Relaxed structures: I4/mmm La2BiO2(103) on P63/mmc Zn(0001)

3 cells of La2BiO2(103) on 18 of Zn(0001), with [3-1-1] along [01-10]; the film is strained by −0.4% and −4.8% in the plane and +2.9% along its normal. The learned potential PET-MAD placed the film on the substrate, for up to three pairs of terminations. DFT then relaxed up to 6 Å on each side of the interface, with the rest of the substrate held and the rest of the film rigid, and the same atoms of each slab alone.

The interface (12 Bi, 24 La, 24 O and 90 Zn atoms), relaxed in r2SCAN+rVV10:
150
Lattice="-7.8833 -4.5514 0 3.9416 -11.3785 0 0 0 35.84" pbc="T T F"
Zn -2.636 -15.171 6.511
Zn -3.949 -12.896 6.511
Zn -1.322 -12.896 6.511
Zn 1.306 -12.896 6.511
Zn -5.263 -10.62 6.511
Zn -2.636 -10.62 6.511
Zn -0.008 -10.62 6.511
Zn 2.62 -10.62 6.511
Zn -3.949 -8.344 6.511
Zn -1.322 -8.344 6.511
Zn 1.306 -8.344 6.511
Zn -5.263 -6.068 6.511
Zn -2.636 -6.068 6.511
Zn -0.008 -6.068 6.511
Zn -3.949 -3.793 6.511
Zn -1.322 -3.793 6.511
Zn 1.306 -3.793 6.511
Zn -0.008 -1.517 6.511
Zn -3.947 -14.414 8.889
Zn -1.319 -14.414 8.889
Zn -2.633 -12.138 8.889
Zn -0.005 -12.138 8.889
Zn 2.623 -12.138 8.889
Zn -3.947 -9.862 8.889
Zn -1.319 -9.862 8.889
Zn 1.309 -9.862 8.889
Zn -5.26 -7.586 8.889
Zn -2.633 -7.586 8.889
Zn -0.005 -7.586 8.889
Zn 2.623 -7.586 8.889
Zn -6.574 -5.311 8.889
Zn -3.947 -5.311 8.889
Zn -1.319 -5.311 8.889
Zn 1.309 -5.311 8.889
Zn -2.633 -3.035 8.889
Zn -0.005 -3.035 8.889
Zn -3.942 -12.896 11.185
Zn -1.314 -12.896 11.185
Zn -5.255 -10.62 11.185
Zn -2.628 -10.62 11.185
Zn 0 -10.62 11.185
Zn 2.628 -10.62 11.185
Zn -3.942 -8.344 11.185
Zn -1.314 -8.344 11.185
Zn 1.314 -8.344 11.185
Zn -5.255 -6.069 11.185
Zn -2.628 -6.069 11.185
Zn 0 -6.069 11.185
Zn -6.569 -3.793 11.185
Zn -3.942 -3.793 11.185
Zn -1.314 -3.793 11.185
Zn 1.314 -3.793 11.185
Zn -2.628 -1.517 11.185
Zn 0 -1.517 11.185
Zn 0.009 -12.126 13.432
Zn 2.587 -12.131 13.428
Zn 2.617 -7.587 13.436
Zn -0.033 -3.073 13.412
Zn -5.23 -3.039 13.441
Zn -3.968 -14.385 13.476
Zn -2.65 -12.139 13.479
Zn -1.312 -9.865 13.487
Zn -5.267 -7.597 13.478
Zn -2.637 -7.579 13.486
Zn 1.301 -5.355 13.476
Zn -6.575 -5.335 13.47
Zn -3.935 -5.3 13.463
Zn -1.311 -5.308 13.522
Zn -3.974 -9.898 13.576
Zn 1.27 -9.856 13.615
Zn 0.009 -7.569 13.578
Zn -2.591 -3.009 13.763
Zn -6.588 -3.829 15.64
Zn -1.244 -12.875 15.658
Zn 2.582 -10.658 15.749
Zn 1.204 -3.89 15.652
Zn -0.146 -1.606 15.655
Zn -2.616 -10.666 15.786
Zn -1.291 -8.363 15.798
Zn -3.989 -8.296 15.756
Zn -2.652 -6.083 15.835
Zn -3.998 -3.85 15.844
Zn 1.396 -8.295 15.903
Zn -5.46 -6.128 16.199
Zn -3.859 -13.014 16.346
Zn 1.288 -12.906 16.372
Zn -5.189 -10.564 16.372
Zn -0.011 -10.587 16.407
Zn -0.01 -6.117 16.379
Zn -1.361 -3.842 16.399
O -6.03 -6.114 18.253
O -3.552 -13.604 18.361
O -4.907 -10.012 18.408
La -7.566 -4.479 18.849
La -1.343 -12.937 19
La -2.729 -9.225 19.02
La -6.335 -8.294 18.975
La -3.914 -5.394 19.022
Bi 0.687 -10.069 19.12
Bi -0.472 -6.643 19.145
Bi -1.828 -2.591 19.137
La -5.023 -12.109 19.325
O -5.5 -3.784 19.736
O -4.23 -7.607 19.798
O -2.867 -11.376 19.876
O -3.559 -5.272 21.347
O -0.934 -12.851 21.351
O -2.293 -9.065 21.391
La -3.808 -7.462 22.148
La -5.09 -3.661 22.105
La 1.182 -12.157 22.17
La -2.465 -11.255 22.194
La -0.17 -8.369 22.2
La -1.443 -4.573 22.185
Bi -7.166 -6.337 22.326
Bi -4.493 -14.027 22.378
Bi -5.837 -10.169 22.399
O -0.385 -10.578 22.979
O -1.724 -6.774 22.975
O -3.015 -2.99 22.96
O 1.524 -12.061 24.541
O 0.21 -8.268 24.541
O -1.104 -4.475 24.541
La 3.603 -11.386 25.345
La -0.054 -10.475 25.31
La 2.289 -7.593 25.345
La -1.368 -6.682 25.31
La 0.975 -3.8 25.345
La -2.681 -2.889 25.31
Bi -2.097 -13.196 25.614
Bi -3.411 -9.403 25.614
Bi -4.725 -5.611 25.614
O 2.064 -9.79 26.155
O 0.75 -5.997 26.155
O -0.563 -2.204 26.155
O 3.756 -11.352 27.783
O 2.442 -7.559 27.783
O 1.128 -3.766 27.783
Bi -0.065 -12.532 28.209
Bi -1.379 -8.739 28.209
Bi -2.693 -4.946 28.209
La 2.2 -9.766 28.443
La 0.886 -5.973 28.443
La -0.428 -2.18 28.443
La -3.421 -11.441 28.747
La -4.735 -7.648 28.747
La -6.049 -3.855 28.747
O -3.667 -13.642 29.425
O -4.981 -9.85 29.425
O -6.295 -6.057 29.425

The strained slab of I4/mmm La2BiO2(103) alone (12 Bi, 24 La and 24 O atoms), relaxed in r2SCAN+rVV10:
60
Lattice="-7.8833 -4.5514 0 3.9416 -11.3785 0 0 0 25.6" pbc="T T F"
O -3.406 -13.667 7.237
O -4.686 -9.88 7.213
O -6.051 -6.075 7.229
La -4.921 -12.067 7.914
La -6.219 -8.278 7.891
La -7.576 -4.487 7.928
La -2.602 -9.165 8.049
Bi -0.59 -6.249 8.023
Bi -1.781 -2.752 8.001
La -1.312 -12.973 8.059
Bi 0.828 -10.23 8.081
La -3.974 -5.381 8.077
O -2.861 -11.375 8.794
O -4.175 -7.593 8.801
O -5.523 -3.787 8.819
O -0.955 -12.859 10.362
O -2.26 -9.059 10.352
O -3.61 -5.274 10.386
La 1.185 -12.152 11.126
La -2.461 -11.244 11.143
La -0.123 -8.355 11.124
La -1.452 -4.568 11.128
La -3.781 -7.461 11.153
La -5.108 -3.66 11.169
Bi -4.506 -13.95 11.342
Bi -5.82 -10.159 11.337
Bi -7.135 -6.38 11.335
O -0.386 -10.565 11.944
O -1.702 -6.779 11.947
O -3.021 -2.979 11.946
O 1.527 -12.054 13.502
O 0.213 -8.261 13.502
O -1.101 -4.468 13.502
La 3.606 -11.379 14.305
La -0.051 -10.468 14.27
La 2.292 -7.586 14.305
La -1.364 -6.676 14.27
La 0.978 -3.793 14.305
La -2.678 -2.883 14.27
Bi -2.094 -13.19 14.574
Bi -3.408 -9.397 14.574
Bi -4.722 -5.604 14.574
O 2.067 -9.783 15.116
O 0.754 -5.99 15.116
O -0.56 -2.197 15.116
O 3.759 -11.345 16.744
O 2.445 -7.552 16.744
O 1.131 -3.759 16.744
Bi -0.062 -12.525 17.169
Bi -1.376 -8.732 17.169
Bi -2.69 -4.939 17.169
La 2.203 -9.759 17.403
La 0.889 -5.966 17.403
La -0.424 -2.173 17.403
La -3.418 -11.434 17.707
La -4.732 -7.641 17.707
La -6.046 -3.849 17.707
O -3.664 -13.636 18.385
O -4.978 -9.843 18.385
O -6.292 -6.05 18.385
